Relaxed structures: P6/mmm TaB2(0001) on I41/a CaMoO4(101)

8 cells of TaB2(0001) on 2 of CaMoO4(101), with [1-100] along [010]; the film is strained by +1.0% and −2.4% in the plane and +0.8% along its normal. The learned potential PET-MAD placed the film on the substrate, for up to three pairs of terminations. DFT then relaxed up to 6 Å on each side of the interface, with the rest of the substrate held and the rest of the film rigid, and the same atoms of each slab alone.

The interface (64 B, 16 Ca, 16 Mo, 64 O and 32 Ta atoms), relaxed in r2SCAN+rVV10:
192
Lattice="5.2092 0 0 0 12.4472 0 0 0 44.8" pbc="T T F"
O 1.528 5.68 6.74
O 4.133 11.903 6.74
O 3.224 3.433 7.145
O 0.619 9.657 7.145
Ca 2.656 1.229 7.166
Ca 0.052 7.452 7.166
O 0.702 2.511 7.657
O 3.307 8.735 7.657
Mo 2.566 4.871 7.908
Mo 5.171 11.095 7.908
O 3.959 5.946 8.248
O 1.354 12.17 8.248
O 3.961 1.038 8.993
O 1.357 7.262 8.993
Mo 0.012 2.276 9.249
Mo 2.616 8.499 9.249
O 1.731 4.484 9.451
O 4.336 10.707 9.451
O 4.386 3.67 9.973
O 1.781 9.893 9.973
O 1.32 1.719 10.32
O 3.925 7.942 10.32
Ca 5.201 5.879 10.408
Ca 2.596 12.103 10.408
Ca 2.6 3.356 11.563
Ca 5.205 9.579 11.563
O 3.952 1.324 11.651
O 1.348 7.548 11.651
O 3.404 5.59 12.027
O 0.799 11.813 12.027
O 0.799 4.781 12.4
O 3.404 11.005 12.4
Mo 0 0.773 12.768
Mo 2.605 6.997 12.768
O 1.262 1.987 13.089
O 3.866 8.211 13.089
O 3.947 3.217 13.63
O 1.343 9.44 13.63
Mo 0 4.43 13.951
Mo 2.605 10.654 13.951
O 4.41 0.422 14.319
O 1.805 6.646 14.319
O 4.41 5.838 14.692
O 1.805 12.061 14.692
Ca 2.605 1.863 15.134
O 1.262 3.886 15.082
Ca 0 8.087 15.134
O 3.866 10.109 15.082
Ca 2.605 5.52 16.316
Ca 0 11.744 16.316
O 3.947 3.498 16.368
O 1.343 9.722 16.368
O 0.799 1.546 16.758
O 3.404 7.77 16.758
O 3.404 0.738 17.131
O 0.799 6.961 17.131
Mo 0 2.954 17.499
Mo 2.605 9.177 17.499
O 1.262 4.167 17.82
O 3.866 10.391 17.82
O 3.947 5.397 18.361
O 1.343 11.62 18.361
Mo 2.605 0.387 18.682
Mo 0 6.61 18.682
O 4.41 2.603 19.05
O 1.805 8.826 19.05
O 1.805 1.794 19.423
O 4.41 8.018 19.423
Ca 5.166 10.22 19.739
O 1.232 6.07 19.822
Ca 2.622 4.031 19.901
O 3.782 12.28 19.889
Ca 2.552 7.659 21.086
O 3.368 9.916 21.132
O 1.128 11.58 21.08
Ca 0.164 1.371 21.18
O 3.671 5.549 21.421
O 1.215 3.932 21.774
O 3.896 2.997 21.88
Mo 2.688 11.335 21.973
Mo 4.82 4.465 22.342
O 3.965 0.091 22.525
O 0.682 6.492 22.709
O 1.567 0.688 22.933
O 0.268 9.253 22.855
O 3.331 7.43 23.254
O 2.377 10.589 23.497
Ca 2.299 5.302 23.681
Mo 4.998 7.784 23.71
Ca 0.249 11.42 23.755
Mo 2.765 1.416 24.166
O 4.641 4.663 24.178
O 4.614 1.771 24.41
O 2.152 3.176 24.407
O 1.38 7.996 25.22
O 4.061 9.505 25.28
Ta 4.754 1.577 26.331
Ta 4.739 4.847 26.324
Ta 2.172 0.147 26.437
Ta 2.134 3.249 26.38
Ta 4.819 7.913 26.49
Ta 2.246 9.468 26.492
Ta 2.11 6.415 26.58
Ta 4.759 10.954 26.649
B 1.293 1.689 28.02
B 3.032 1.69 28.033
B 0.409 3.228 27.98
B 3.896 3.232 27.964
B 1.278 4.768 28.022
B 3.034 4.765 28.025
B 3.895 6.319 28.038
B 0.441 0.147 28.095
B 3.905 0.146 28.07
B 0.412 6.305 28.085
B 1.283 7.911 28.12
B 3.022 7.899 28.092
B 3.886 9.443 28.145
B 0.425 9.455 28.12
B 1.303 11.017 28.093
B 3.036 11.041 28.117
Ta 2.158 3.235 29.738
Ta 4.763 4.784 29.734
Ta 2.155 6.334 29.732
Ta 2.169 0.13 29.754
Ta 4.764 1.692 29.752
Ta 4.756 7.883 29.756
Ta 2.158 9.463 29.751
Ta 4.769 11.012 29.774
B 0.425 0.118 31.404
B 3.895 0.119 31.403
B 1.29 1.675 31.403
B 3.03 1.674 31.404
B 0.425 3.23 31.404
B 3.895 3.231 31.403
B 1.29 4.787 31.403
B 3.03 4.786 31.404
B 0.425 6.342 31.404
B 3.895 6.343 31.403
B 1.29 7.899 31.403
B 3.03 7.898 31.404
B 0.425 9.454 31.404
B 3.895 9.454 31.403
B 1.29 11.01 31.403
B 3.03 11.01 31.404
Ta 2.16 0.119 33.072
Ta 4.765 1.675 33.072
Ta 2.16 3.231 33.072
Ta 4.765 4.786 33.072
Ta 2.16 6.342 33.072
Ta 4.765 7.898 33.072
Ta 2.16 9.454 33.072
Ta 4.765 11.01 33.072
B 0.423 0.118 34.724
B 3.895 0.118 34.724
B 1.29 1.674 34.724
B 3.028 1.674 34.724
B 0.423 3.23 34.724
B 3.895 3.23 34.724
B 1.29 4.786 34.724
B 3.028 4.786 34.724
B 0.423 6.341 34.724
B 3.895 6.342 34.724
B 1.29 7.898 34.724
B 3.028 7.897 34.724
B 0.423 9.453 34.724
B 3.895 9.454 34.724
B 1.29 11.009 34.724
B 3.028 11.009 34.724
Ta 2.16 0.115 36.373
Ta 4.765 1.671 36.373
Ta 2.16 3.227 36.373
Ta 4.765 4.783 36.373
Ta 2.16 6.339 36.373
Ta 4.765 7.895 36.373
Ta 2.16 9.45 36.373
Ta 4.765 11.006 36.373
B 0.423 0.115 38.014
B 3.899 0.116 38.015
B 1.294 1.672 38.015
B 3.027 1.671 38.014
B 0.423 3.227 38.014
B 3.899 3.228 38.015
B 1.294 4.784 38.015
B 3.027 4.783 38.014
B 0.423 6.339 38.014
B 3.899 6.34 38.015
B 1.294 7.896 38.015
B 3.027 7.895 38.014
B 0.423 9.45 38.014
B 3.899 9.452 38.015
B 1.294 11.008 38.015
B 3.027 11.006 38.014

The strained slab of P6/mmm TaB2(0001) alone (64 B and 32 Ta atoms), relaxed in r2SCAN+rVV10:
96
Lattice="5.2092 0 0 0 12.4472 0 0 0 25.6" pbc="T T F"
Ta 4.559 1.386 7.083
Ta 1.955 2.942 7.083
Ta 4.559 4.498 7.083
Ta 1.955 6.054 7.083
Ta 4.559 7.61 7.083
Ta 1.955 9.166 7.083
Ta 4.559 10.722 7.083
Ta 1.955 12.277 7.083
B 1.086 1.386 8.605
B 2.823 1.386 8.605
B 0.219 2.942 8.605
B 3.691 2.942 8.605
B 1.086 4.498 8.605
B 2.823 4.498 8.605
B 0.219 6.054 8.605
B 3.691 6.054 8.605
B 1.086 7.61 8.605
B 2.823 7.61 8.605
B 0.219 9.166 8.605
B 3.691 9.166 8.605
B 1.086 10.722 8.605
B 2.823 10.722 8.605
B 0.219 12.277 8.605
B 3.691 12.277 8.605
Ta 4.559 1.386 10.268
Ta 1.955 2.942 10.268
Ta 4.559 4.498 10.268
Ta 1.955 6.054 10.268
Ta 4.559 7.61 10.268
Ta 1.955 9.166 10.268
Ta 4.559 10.722 10.268
Ta 1.955 12.277 10.268
B 1.085 1.386 11.94
B 2.825 1.386 11.941
B 0.22 2.942 11.941
B 3.689 2.942 11.94
B 1.085 4.498 11.94
B 2.825 4.498 11.941
B 0.22 6.053 11.941
B 3.689 6.054 11.94
B 1.085 7.61 11.94
B 2.825 7.609 11.941
B 0.22 9.165 11.941
B 3.689 9.166 11.94
B 1.085 10.722 11.94
B 2.825 10.721 11.941
B 0.22 12.277 11.941
B 3.689 12.278 11.94
Ta 4.559 1.386 13.608
Ta 1.955 2.942 13.608
Ta 4.559 4.498 13.608
Ta 1.955 6.054 13.608
Ta 4.559 7.61 13.608
Ta 1.955 9.166 13.608
Ta 4.559 10.722 13.608
Ta 1.955 12.277 13.608
B 1.085 1.385 15.26
B 2.823 1.385 15.261
B 0.218 2.941 15.261
B 3.689 2.941 15.26
B 1.085 4.497 15.26
B 2.823 4.497 15.261
B 0.218 6.053 15.261
B 3.689 6.053 15.26
B 1.085 7.609 15.26
B 2.823 7.609 15.261
B 0.218 9.165 15.261
B 3.689 9.165 15.26
B 1.085 10.721 15.26
B 2.823 10.721 15.261
B 0.218 12.277 15.261
B 3.689 12.277 15.26
Ta 4.559 1.383 16.91
Ta 1.955 2.938 16.91
Ta 4.559 4.494 16.91
Ta 1.955 6.05 16.91
Ta 4.559 7.606 16.91
Ta 1.955 9.162 16.91
Ta 4.559 10.718 16.91
Ta 1.955 12.274 16.91
B 1.089 1.384 18.552
B 2.822 1.382 18.551
B 0.217 2.938 18.551
B 3.694 2.939 18.552
B 1.089 4.495 18.552
B 2.822 4.494 18.551
B 0.217 6.05 18.551
B 3.694 6.051 18.552
B 1.089 7.607 18.552
B 2.822 7.606 18.551
B 0.217 9.162 18.551
B 3.694 9.163 18.552
B 1.089 10.719 18.552
B 2.822 10.718 18.551
B 0.217 12.274 18.551
B 3.694 12.275 18.552

The interface (64 B, 16 Ca, 16 Mo, 64 O and 32 Ta atoms), relaxed in r2SCAN+rVV10:
192
Lattice="5.2092 0 0 0 12.4472 0 0 0 44.8" pbc="T T F"
O 1.528 5.68 6.544
O 4.133 11.903 6.544
O 3.224 3.433 6.949
O 0.619 9.657 6.949
Ca 2.656 1.229 6.971
Ca 0.052 7.452 6.971
O 0.702 2.511 7.461
O 3.307 8.735 7.461
Mo 2.566 4.871 7.713
Mo 5.171 11.095 7.713
O 3.959 5.946 8.052
O 1.354 12.17 8.052
O 3.961 1.038 8.797
O 1.357 7.262 8.797
Mo 0.012 2.276 9.053
Mo 2.616 8.499 9.053
O 1.731 4.484 9.255
O 4.336 10.707 9.255
O 4.386 3.67 9.777
O 1.781 9.893 9.777
O 1.32 1.719 10.124
O 3.925 7.942 10.124
Ca 5.201 5.879 10.212
Ca 2.596 12.103 10.212
Ca 2.6 3.356 11.367
Ca 5.205 9.579 11.367
O 3.952 1.324 11.456
O 1.348 7.548 11.456
O 3.404 5.59 11.831
O 0.799 11.813 11.831
O 0.799 4.781 12.204
O 3.404 11.005 12.204
Mo 0 0.773 12.572
Mo 2.605 6.997 12.572
O 1.262 1.987 12.893
O 3.866 8.211 12.893
O 3.947 3.217 13.434
O 1.343 9.44 13.434
Mo 0 4.43 13.755
Mo 2.605 10.654 13.755
O 4.41 0.422 14.123
O 1.805 6.646 14.123
O 4.41 5.838 14.496
O 1.805 12.061 14.496
Ca 2.605 1.863 14.938
O 1.262 3.886 14.886
Ca 0 8.087 14.938
O 3.866 10.109 14.886
Ca 2.605 5.52 16.121
Ca 0 11.744 16.121
O 3.947 3.498 16.172
O 1.343 9.722 16.172
O 0.799 1.546 16.562
O 3.404 7.77 16.562
O 3.404 0.738 16.935
O 0.799 6.961 16.935
Mo 0 2.954 17.303
Mo 2.605 9.177 17.303
O 1.262 4.167 17.624
O 3.866 10.391 17.624
O 3.947 5.397 18.165
O 1.343 11.62 18.165
Mo 2.605 0.387 18.486
Mo 0 6.61 18.486
O 4.41 2.603 18.855
O 1.805 8.826 18.855
O 1.805 1.794 19.227
O 4.41 8.018 19.227
O 1.258 6.054 19.605
O 3.852 12.303 19.64
Ca 2.593 4.042 19.677
Ca 0.017 10.258 19.655
Ca 2.616 7.692 20.823
Ca 5.208 1.483 20.854
O 3.915 5.63 20.891
O 1.325 11.949 20.948
O 3.422 9.985 21.214
O 0.791 3.683 21.27
O 0.829 9.076 21.561
O 3.422 2.808 21.852
Mo 0.005 5.112 22
Mo 2.63 11.361 22.012
O 1.294 6.305 22.291
O 3.791 0.239 22.447
O 3.893 7.573 22.882
O 1.234 1.443 23.114
Mo 0.002 8.768 23.116
Mo 2.637 2.477 23.393
O 1.816 10.974 23.497
O 4.488 4.791 23.553
O 4.441 10.207 23.774
O 1.976 3.953 23.954
Ca 2.598 6.26 24.235
Ca 5.206 12.241 24.226
O 1.138 8.129 24.269
O 3.648 1.804 24.899
B 3.494 1.885 26.353
B 0.894 3.466 26.738
B 1.763 11.213 26.746
B 0.908 0.311 26.761
B 1.736 1.887 26.807
B 4.407 3.513 26.811
B 1.766 5.031 26.768
B 3.515 5.035 26.764
B 0.912 6.554 26.787
B 4.37 6.566 26.757
B 1.778 8.106 26.787
B 3.508 8.106 26.764
B 0.9 9.679 26.791
B 4.381 9.668 26.769
B 3.518 11.208 26.762
B 4.399 0.261 26.854
Ta 2.647 3.428 28.343
Ta 2.646 0.35 28.385
Ta 0.013 1.897 28.362
Ta 0.038 5.011 28.446
Ta 0.043 8.116 28.424
Ta 2.638 9.664 28.424
Ta 2.64 6.562 28.466
Ta 0.038 11.212 28.464
B 0.9 0.347 30.031
B 4.372 0.342 30.046
B 1.76 1.894 30.033
B 3.502 1.893 30.011
B 0.902 3.435 30.024
B 4.37 3.44 30.041
B 1.775 4.984 30.044
B 3.51 4.987 30.04
B 1.778 11.236 30.044
B 3.51 11.234 30.043
B 0.908 6.554 30.058
B 4.379 6.555 30.059
B 1.772 8.116 30.061
B 3.513 8.117 30.055
B 0.912 9.669 30.058
B 4.376 9.668 30.058
Ta 2.64 0.334 31.705
Ta 0.035 1.89 31.705
Ta 2.64 3.446 31.705
Ta 0.035 5.002 31.705
Ta 2.64 6.557 31.705
Ta 0.035 8.113 31.705
Ta 2.64 9.669 31.705
Ta 0.035 11.225 31.705
B 0.905 0.334 33.374
B 4.374 0.334 33.373
B 1.77 1.89 33.373
B 3.51 1.889 33.374
B 0.905 3.445 33.374
B 4.374 3.446 33.373
B 1.77 5.002 33.373
B 3.51 5.001 33.374
B 0.905 6.557 33.374
B 4.374 6.558 33.373
B 1.77 8.114 33.373
B 3.51 8.113 33.374
B 0.905 9.669 33.374
B 4.374 9.67 33.373
B 1.77 11.226 33.373
B 3.51 11.225 33.374
Ta 2.64 0.332 35.045
Ta 0.035 1.888 35.045
Ta 2.64 3.444 35.045
Ta 0.035 5 35.045
Ta 2.64 6.555 35.045
Ta 0.035 8.111 35.045
Ta 2.64 9.667 35.045
Ta 0.035 11.223 35.045
B 0.903 0.333 36.707
B 4.373 0.332 36.706
B 1.769 1.887 36.706
B 3.507 1.889 36.707
B 0.903 3.445 36.707
B 4.373 3.443 36.706
B 1.769 4.999 36.706
B 3.507 5.001 36.707
B 0.903 6.557 36.707
B 4.373 6.555 36.706
B 1.769 8.111 36.706
B 3.507 8.113 36.707
B 0.903 9.668 36.707
B 4.373 9.667 36.706
B 1.769 11.223 36.706
B 3.507 11.224 36.707
Ta 2.639 0.332 38.265
Ta 0.035 1.888 38.265
Ta 2.639 3.444 38.265
Ta 0.035 5 38.265
Ta 2.639 6.555 38.265
Ta 0.035 8.111 38.265
Ta 2.639 9.667 38.265
Ta 0.035 11.223 38.265

The strained slab of P6/mmm TaB2(0001) alone (64 B and 32 Ta atoms), relaxed in r2SCAN+rVV10:
96
Lattice="5.2092 0 0 0 12.4472 0 0 0 25.6" pbc="T T F"
B 0.909 0.326 7.055
B 4.38 0.326 7.055
B 1.775 1.881 7.055
B 3.513 1.881 7.055
B 0.909 3.437 7.055
B 4.379 3.437 7.055
B 1.775 4.993 7.055
B 3.514 4.993 7.055
B 0.909 6.549 7.055
B 4.38 6.549 7.055
B 1.775 8.105 7.055
B 3.513 8.105 7.055
B 0.909 9.661 7.055
B 4.38 9.661 7.055
B 1.775 11.217 7.055
B 3.513 11.217 7.055
Ta 2.644 0.326 8.717
Ta 0.04 1.881 8.717
Ta 2.644 3.437 8.717
Ta 0.04 4.993 8.717
Ta 2.644 6.549 8.717
Ta 0.04 8.105 8.717
Ta 2.644 9.661 8.717
Ta 0.04 11.217 8.717
B 0.909 0.326 10.335
B 4.38 0.326 10.335
B 1.775 1.881 10.335
B 3.514 1.881 10.335
B 0.909 3.437 10.335
B 4.38 3.437 10.335
B 1.775 4.993 10.335
B 3.514 4.993 10.335
B 0.909 6.549 10.335
B 4.38 6.549 10.335
B 1.775 8.105 10.335
B 3.514 8.105 10.335
B 0.909 9.661 10.335
B 4.38 9.661 10.335
B 1.775 11.217 10.335
B 3.514 11.217 10.335
Ta 2.644 0.326 11.991
Ta 0.04 1.882 11.991
Ta 2.644 3.438 11.991
Ta 0.04 4.993 11.991
Ta 2.644 6.549 11.991
Ta 0.04 8.105 11.991
Ta 2.644 9.661 11.991
Ta 0.04 11.217 11.991
B 0.91 0.325 13.66
B 4.379 0.326 13.659
B 1.774 1.882 13.659
B 3.514 1.881 13.66
B 0.91 3.437 13.66
B 4.379 3.438 13.659
B 1.774 4.994 13.659
B 3.514 4.993 13.66
B 0.91 6.549 13.66
B 4.379 6.55 13.659
B 1.774 8.105 13.659
B 3.514 8.105 13.66
B 0.91 9.661 13.66
B 4.379 9.661 13.659
B 1.774 11.217 13.659
B 3.514 11.217 13.66
Ta 2.644 0.324 15.331
Ta 0.04 1.88 15.331
Ta 2.644 3.435 15.331
Ta 0.04 4.991 15.331
Ta 2.644 6.547 15.331
Ta 0.04 8.103 15.331
Ta 2.644 9.659 15.331
Ta 0.04 11.215 15.331
B 0.907 0.325 16.993
B 4.378 0.323 16.992
B 1.773 1.879 16.992
B 3.512 1.881 16.993
B 0.907 3.437 16.993
B 4.378 3.435 16.992
B 1.773 4.991 16.992
B 3.512 4.993 16.993
B 0.907 6.548 16.993
B 4.378 6.547 16.992
B 1.773 8.103 16.992
B 3.512 8.104 16.993
B 0.907 9.66 16.993
B 4.378 9.659 16.992
B 1.773 11.215 16.992
B 3.512 11.216 16.993
Ta 2.644 0.324 18.551
Ta 0.039 1.88 18.551
Ta 2.644 3.435 18.551
Ta 0.039 4.991 18.551
Ta 2.644 6.547 18.551
Ta 0.039 8.103 18.551
Ta 2.644 9.659 18.551
Ta 0.039 11.215 18.551
